Relaxed surfaces of MnV2O6 (C2/m)

Miller indices refer to the conventional cell with roughly a = 9.3 Å, b = 3.5 Å, c = 6.8 Å, beta = 112.7°. A slab's termination, or an adsorbate's site, needn't be the most stable one. Unless it was free, the lattice is the bulk crystal's, which may come from another functional.

A (201) slab with O2H added as an adsorbate (1 H, 6 Mn, 38 O and 12 V atoms, net moment 29 μB), relaxed in r2SCAN+U with the first 16 atoms held:
57
Lattice="7.011 0 0 -1.7528 9.5702 0 0 0 24.0727" pbc="T T F"
O -0.007 9.083 6.051
O 3.5 9.084 6.051
O 1.746 4.299 7.233
O 5.253 4.299 7.231
O -0.006 6.369 7.444
O 3.499 6.369 7.444
V -0.006 8.553 7.529
V 3.499 8.554 7.529
V 1.746 5.85 7.844
V 5.251 5.85 7.844
O 1.746 7.955 7.768
O 5.252 7.954 7.77
Mn 1.746 2.51 8.237
Mn 5.252 2.51 8.235
O 1.744 0.476 8.505
O 5.25 0.476 8.506
O -0.005 2.867 9.225
O 3.499 2.863 9.222
O 1.746 5.621 9.509
O 5.252 5.621 9.505
O 0 7.898 10.006
O 3.494 7.9 10.003
O -0.007 0.394 10.571
O 3.498 0.398 10.581
V -0.009 9.441 10.582
V 3.499 9.442 10.581
Mn 0.015 6.031 10.81
Mn 3.483 6.035 10.808
O 1.747 2.082 10.982
O 5.254 2.079 10.976
V -0.004 2.605 10.963
V 3.503 2.607 10.96
O 3.506 4.145 11.549
O -0.008 4.142 11.555
O 5.26 6.454 12.037
O 1.749 6.411 12.109
O -0.01 9.185 12.328
O 3.502 9.18 12.326
O 3.509 1.997 13.05
O -0.014 1.992 13.068
Mn 1.747 9.544 13.283
Mn 5.25 9.526 13.322
V 5.258 6.2 13.697
O 1.75 4.062 13.77
O 5.252 4.088 13.783
V 1.751 6.226 13.798
V -0.001 3.489 14.026
V 3.496 3.487 14.018
O -0.018 5.675 14.083
O 3.516 5.681 14.068
O 5.258 7.744 14.336
O 1.742 7.817 14.323
O 0.001 2.982 15.518
O 3.498 2.959 15.504
O 1.614 5.817 16.071
O 2.77 5.751 16.716
H 2.511 5.621 17.647

A (201) slab with O2H added as an adsorbate (1 H, 6 Mn, 38 O and 12 V atoms, net moment 29 μB), relaxed in r2SCAN+U with the first 16 atoms held:
57
Lattice="7.011 0 0 -1.7528 9.5702 0 0 0 24.0727" pbc="T T F"
O -0.007 9.083 6.051
O 3.5 9.084 6.051
O 1.746 4.299 7.233
O 5.253 4.299 7.231
O -0.006 6.369 7.444
O 3.499 6.369 7.444
V -0.006 8.553 7.529
V 3.499 8.554 7.529
V 1.746 5.85 7.844
V 5.251 5.85 7.844
O 1.746 7.955 7.768
O 5.252 7.954 7.77
Mn 1.746 2.51 8.237
Mn 5.252 2.51 8.235
O 1.744 0.476 8.505
O 5.25 0.476 8.506
O -0.006 2.869 9.228
O 3.499 2.867 9.225
O 1.745 5.623 9.51
O 5.251 5.622 9.504
O -0.001 7.9 10.008
O 3.493 7.901 10.006
O -0.007 0.398 10.574
O 3.497 0.4 10.585
V -0.01 9.443 10.586
V 3.498 9.445 10.585
Mn 0.012 6.032 10.81
Mn 3.483 6.035 10.809
O 1.747 2.085 10.983
O 5.253 2.081 10.978
V -0.005 2.606 10.966
V 3.502 2.609 10.964
O -0.011 4.145 11.558
O 3.504 4.148 11.553
O 5.254 6.454 12.044
O 1.748 6.412 12.114
O -0.012 9.186 12.33
O 3.502 9.185 12.329
O -0.011 1.998 13.067
O 3.505 2.008 13.054
Mn 5.25 9.533 13.325
Mn 1.745 9.553 13.296
V 5.254 6.207 13.706
O 1.745 4.074 13.778
O 5.251 4.094 13.78
V 1.749 6.227 13.799
V -0.006 3.496 14.027
V 3.496 3.501 14.022
O -0.022 5.687 14.095
O 3.514 5.682 14.093
O 1.747 7.811 14.336
O 5.247 7.754 14.341
O -0.01 2.985 15.518
O 3.5 2.981 15.51
O 1.603 5.754 16.106
O 2.75 5.725 16.767
H 2.48 5.53 17.684

A (201) slab with O2H added as an adsorbate (1 H, 6 Mn, 38 O and 12 V atoms, net moment 31 μB), relaxed in r2SCAN+U with the first 16 atoms held:
57
Lattice="7.011 0 0 -1.7528 9.5702 0 0 0 24.0727" pbc="T T F"
O -0.007 9.083 6.051
O 3.5 9.084 6.051
O 1.746 4.299 7.233
O 5.253 4.299 7.231
O -0.006 6.369 7.444
O 3.499 6.369 7.444
V -0.006 8.553 7.529
V 3.499 8.554 7.529
V 1.746 5.85 7.844
V 5.251 5.85 7.844
O 1.746 7.955 7.768
O 5.252 7.954 7.77
Mn 1.746 2.51 8.237
Mn 5.252 2.51 8.235
O 1.744 0.476 8.505
O 5.25 0.476 8.506
O -0.006 2.862 9.226
O 3.499 2.883 9.22
O 1.747 5.623 9.511
O 5.25 5.622 9.503
O 0.005 7.901 10.011
O 3.487 7.899 10.013
O -0.008 0.395 10.574
O 3.497 0.411 10.58
V -0.009 9.444 10.588
V 3.497 9.442 10.588
Mn 0.016 6.039 10.819
Mn 3.477 6.03 10.819
V 3.501 2.603 10.947
O 1.749 2.085 10.981
O 5.249 2.083 10.977
V -0.007 2.606 10.966
O -0.012 4.146 11.55
O 3.502 4.136 11.564
O 5.247 6.45 12.045
O 1.751 6.405 12.133
O -0.009 9.191 12.33
O 3.498 9.19 12.331
O -0.01 2.001 13.042
O 3.504 2.001 13.088
Mn 1.744 9.547 13.313
Mn 5.25 9.543 13.325
O 1.748 4.076 13.749
V 5.254 6.216 13.711
O 5.243 4.08 13.752
V 1.748 6.228 13.826
V -0.01 3.505 14
V 3.492 3.514 13.991
O -0.032 5.676 14.091
O 3.521 5.685 14.113
O 1.74 7.809 14.342
O 5.253 7.765 14.326
O 0.002 2.991 15.487
O 3.453 3.085 15.53
O 1.614 5.878 16.154
H 2.536 4.242 16.355
O 2.057 4.913 16.926

A (201) slab (6 Mn, 36 O and 12 V atoms, net moment 30 μB), relaxed in r2SCAN+U with the first 16 atoms held:
54
Lattice="7.011 0 0 -1.7528 9.5702 0 0 0 24.0727" pbc="T T F"
O -0.007 9.083 6.051
O 3.5 9.084 6.051
O 1.746 4.299 7.233
O 5.253 4.299 7.231
O -0.006 6.369 7.444
O 3.499 6.369 7.444
V -0.006 8.553 7.529
V 3.499 8.554 7.529
V 1.746 5.85 7.844
V 5.251 5.85 7.844
O 1.746 7.955 7.768
O 5.252 7.954 7.77
Mn 1.746 2.51 8.237
Mn 5.252 2.51 8.235
O 1.744 0.476 8.505
O 5.25 0.476 8.506
O -0.007 2.867 9.232
O 3.5 2.869 9.23
O 1.746 5.619 9.507
O 5.251 5.618 9.507
O -0.007 7.904 10.014
O 3.498 7.904 10.014
O -0.008 0.401 10.583
O 3.497 0.401 10.584
V -0.009 9.446 10.598
V 3.497 9.446 10.598
Mn -0.006 6.029 10.786
Mn 3.499 6.027 10.786
O 1.747 2.086 10.987
O 5.251 2.085 10.988
V -0.006 2.61 10.974
V 3.5 2.61 10.971
O -0.007 4.152 11.558
O 3.498 4.151 11.557
O 1.747 6.438 12.062
O 5.252 6.437 12.063
O -0.008 9.189 12.34
O 3.497 9.189 12.34
O -0.006 2.01 13.065
O 3.499 2.01 13.067
Mn 1.744 9.547 13.337
Mn 5.25 9.547 13.337
V 1.747 6.205 13.726
V 5.252 6.205 13.726
O 1.745 4.102 13.8
O 5.251 4.102 13.804
V -0.008 3.502 14.042
V 3.497 3.501 14.043
O -0.007 5.686 14.125
O 3.498 5.687 14.125
O 1.744 7.756 14.338
O 5.251 7.756 14.337
O -0.005 2.971 15.52
O 3.494 2.972 15.522
